Relaxed structures: I4/mmm In(101) on P6/mmm TiB2(10-11)

8 cells of In(101) on 6 of TiB2(10-11), with [1-5-1] along [1-543]; the film is strained by +0.4% and −1.5% in the plane and +1.1% along its normal. The learned potential PET-MAD placed the film on the substrate, for up to three pairs of terminations. DFT then relaxed up to 6 Å on each side of the interface, with the rest of the substrate held and the rest of the film rigid, and the same atoms of each slab alone.

The interface (B72In40Ti36), relaxed in r2SCAN+rVV10:
148
Lattice="-7.5661 4.151 0 -3.0264 -8.302 0 0 0 38.4" pbc="T T F"
B -6.051 -6.536 7.361
B -3.024 -6.536 7.361
B -7.564 -2.384 7.361
B -4.538 -2.384 7.361
B -1.511 -2.384 7.361
B -6.051 1.767 7.361
Ti -9.079 -4.075 7.664
Ti -6.052 -4.075 7.664
Ti -3.026 -4.075 7.664
Ti -7.565 0.076 7.664
Ti -4.539 0.076 7.664
Ti -1.513 0.076 7.664
B -4.538 -5.909 7.824
B -9.078 -1.758 7.824
B -6.051 -1.758 7.824
B -3.025 -1.758 7.824
B -7.564 2.393 7.824
B -4.538 2.393 7.824
B -7.565 -4.822 9.303
B -4.539 -4.822 9.303
B -9.079 -0.671 9.303
B -6.052 -0.671 9.303
B -3.026 -0.671 9.303
B -7.565 3.48 9.303
Ti -6.053 -6.615 9.667
Ti -3.026 -6.615 9.667
Ti -7.566 -2.464 9.667
Ti -4.539 -2.464 9.667
Ti -1.513 -2.464 9.667
Ti -6.053 1.687 9.667
B -9.08 -4.262 9.973
B -6.053 -4.262 9.973
B -3.027 -4.262 9.973
B -7.566 -0.111 9.973
B -4.54 -0.111 9.973
B -1.514 -0.111 9.973
B -4.539 -7.32 11.346
B -9.079 -3.169 11.346
B -6.053 -3.169 11.346
B -3.026 -3.169 11.346
B -7.566 0.982 11.346
B -4.539 0.982 11.346
Ti -7.566 -4.965 11.669
Ti -4.54 -4.965 11.669
Ti -9.079 -0.814 11.669
Ti -6.053 -0.814 11.669
Ti -3.026 -0.814 11.669
Ti -7.566 3.337 11.669
B -3.026 -6.764 12.008
B -7.566 -2.613 12.008
B -4.54 -2.613 12.008
B -1.513 -2.613 12.008
B -6.053 1.538 12.008
B -3.026 1.538 12.008
B -6.053 -5.661 13.363
B -3.026 -5.661 13.363
B -7.566 -1.51 13.363
B -4.54 -1.51 13.363
B -1.513 -1.51 13.363
B -6.053 2.641 13.363
Ti -4.539 -7.463 13.708
Ti -9.081 -3.311 13.705
Ti -6.055 -3.312 13.701
Ti -3.026 -3.313 13.699
Ti -7.564 0.837 13.7
Ti -4.537 0.839 13.706
B -7.566 -5.104 14.031
B -4.54 -5.105 14.029
B -9.079 -0.954 14.03
B -6.052 -0.954 14.031
B -3.025 -0.953 14.032
B -7.566 3.199 14.033
B -3.029 -8.159 15.412
B -7.57 -4.008 15.406
B -4.542 -4.012 15.401
B -1.512 -4.014 15.402
B -6.05 0.138 15.405
B -3.025 0.141 15.412
Ti -6.052 -5.806 15.732
Ti -3.03 -5.806 15.732
Ti -7.568 -1.657 15.727
Ti -4.538 -1.657 15.718
Ti -1.507 -1.658 15.719
Ti -6.048 2.492 15.727
B -3.026 -3.452 16.065
B -9.086 -3.444 16.087
B -6.058 -3.447 16.075
B -7.562 0.698 16.071
B -4.537 0.7 16.079
B -1.517 0.706 16.09
B -4.542 -6.491 17.506
B -6.056 -2.358 17.484
B -3.026 -2.356 17.452
B -9.083 -2.349 17.508
B -7.561 1.801 17.464
B -4.538 1.812 17.476
Ti -7.579 -4.158 17.723
Ti -4.539 -4.142 17.716
Ti -9.073 0.007 17.729
Ti -6.05 -0.014 17.731
Ti -3.042 -0.021 17.744
Ti -0.023 -0.015 17.736
B -7.559 -1.776 18.047
B -4.534 -1.794 18.006
B -1.517 -1.793 17.992
B -6.072 2.376 18.033
B -6.065 -5.905 18.065
B -3.028 -5.903 18.063
In -4.747 -7.159 20.132
In -5.049 1.587 20.102
In -9.129 -3.456 20.18
In -2.987 -4.635 20.32
In -6.082 -4.226 20.299
In -1.266 -1.988 20.308
In -4.418 -1.497 20.333
In -7.451 -0.834 20.317
In -4.839 2.227 23.048
In -4.657 -6.577 23.142
In -3.693 -0.885 23.147
In -8.012 2.751 23.079
In -2.605 -3.962 23.202
In -5.815 -3.43 23.176
In -8.999 -2.922 23.168
In -6.926 -0.329 23.188
In -3.012 -7.677 25.828
In -4.146 -4.564 25.828
In -7.362 -4.045 25.828
In -2.066 -1.97 25.828
In -5.281 -1.451 25.828
In -8.497 -0.932 25.828
In -3.201 1.144 25.828
In -6.416 1.663 25.828
In -2.702 -5.796 28.492
In -5.917 -5.277 28.492
In -9.133 -4.758 28.492
In -3.836 -2.683 28.492
In -7.052 -2.164 28.492
In -1.756 -0.088 28.492
In -4.971 0.431 28.492
In -8.187 0.949 28.492
In -4.471 -6.523 31.215
In -2.39 -3.929 31.215
In -5.606 -3.41 31.215
In -8.821 -2.891 31.215
In -3.525 -0.815 31.215
In -6.74 -0.296 31.215
In -4.66 2.298 31.215
In -7.875 2.817 31.215

The strained slab of I4/mmm In(101) alone (In40), relaxed in r2SCAN+rVV10:
40
Lattice="-7.5661 4.151 0 -3.0264 -8.302 0 0 0 24" pbc="T T F"
In -3.111 -5.724 6.741
In -6.325 -5.205 6.74
In -9.542 -4.686 6.739
In -4.244 -2.609 6.74
In -7.46 -2.093 6.739
In -2.163 -0.017 6.74
In -5.379 0.503 6.739
In -8.595 1.019 6.74
In -4.785 -6.381 9.346
In -2.704 -3.784 9.346
In -5.919 -3.266 9.346
In -9.135 -2.747 9.345
In -0.623 -1.192 9.345
In -3.839 -0.67 9.346
In -7.054 -0.153 9.345
In -4.974 2.443 9.345
In -3.373 -7.634 11.988
In -4.508 -4.521 11.988
In -7.724 -4.002 11.988
In -2.427 -1.926 11.988
In -5.643 -1.407 11.988
In -8.858 -0.888 11.988
In -3.562 1.187 11.988
In -6.778 1.706 11.988
In -3.063 -5.753 14.652
In -6.279 -5.234 14.652
In -9.494 -4.715 14.652
In -4.198 -2.639 14.652
In -7.414 -2.12 14.652
In -2.117 -0.045 14.652
In -5.333 0.474 14.652
In -8.549 0.993 14.652
In -4.832 -6.48 17.375
In -2.752 -3.885 17.375
In -5.967 -3.366 17.375
In -9.183 -2.847 17.375
In -0.671 -1.291 17.375
In -3.887 -0.772 17.375
In -7.102 -0.253 17.375
In -5.022 2.341 17.375
